Relaxed structures: Im-3m Mo(111) on I4/mmm WSi2(110)

1 cell of Mo(111) on 1 of WSi2(110), with [1-10] along [1-11]; the film is strained by +1.7% and +1.1% in the plane and −0.9% along its normal. The learned potential PET-MAD placed the film on the substrate, for up to three pairs of terminations. DFT then relaxed up to 6 Å on each side of the interface, with the rest of the substrate held and the rest of the film rigid, and the same atoms of each slab alone.

The interface (Mo13Si12W6), relaxed in r2SCAN+rVV10:
31
Lattice="4.508 0 0 -2.2313 3.917 0 0 0 38.4" pbc="T T F"
Si 3.411 0.643 7.295
Si -1.134 3.282 7.296
W 1.142 1.959 7.454
Si 2.262 1.307 9.579
Si 0.017 2.612 9.577
W 0.001 0.002 9.652
Si 3.393 0.648 11.856
W 1.138 1.959 11.856
Si -1.117 3.269 11.856
Si 2.259 1.307 14.148
Si 0.014 2.613 14.101
W -2.224 3.913 14.106
W 1.146 1.955 16.295
Si 3.428 0.628 16.416
Si -1.087 3.253 16.483
Si 2.209 1.337 18.355
W 4.451 0.032 18.74
Si -0.081 2.638 19.84
Mo 2.15 1.337 20.707
Mo 4.396 0.034 21.485
Mo -0.11 2.65 22.469
Mo 2.126 1.351 23.313
Mo 4.366 0.049 24.233
Mo -0.131 2.663 25.102
Mo 2.105 1.364 25.981
Mo 4.353 0.058 26.932
Mo -0.14 2.669 27.821
Mo 2.107 1.361 28.702
Mo 4.354 0.055 29.69
Mo -0.14 2.67 30.387
Mo 2.107 1.36 31.108

The strained slab of Im-3m Mo(111) alone (Mo13), relaxed in r2SCAN+rVV10:
13
Lattice="4.508 0 0 -2.2313 3.917 0 0 0 24" pbc="T T F"
Mo 2.189 1.321 6.884
Mo 4.409 0.03 7.609
Mo -0.069 2.633 8.31
Mo 2.161 1.337 9.308
Mo 4.399 0.037 10.182
Mo -0.093 2.647 11.085
Mo 2.14 1.349 11.988
Mo 4.388 0.043 12.939
Mo -0.105 2.654 13.828
Mo 2.142 1.347 14.709
Mo 4.388 0.04 15.697
Mo -0.105 2.655 16.394
Mo 2.142 1.345 17.115
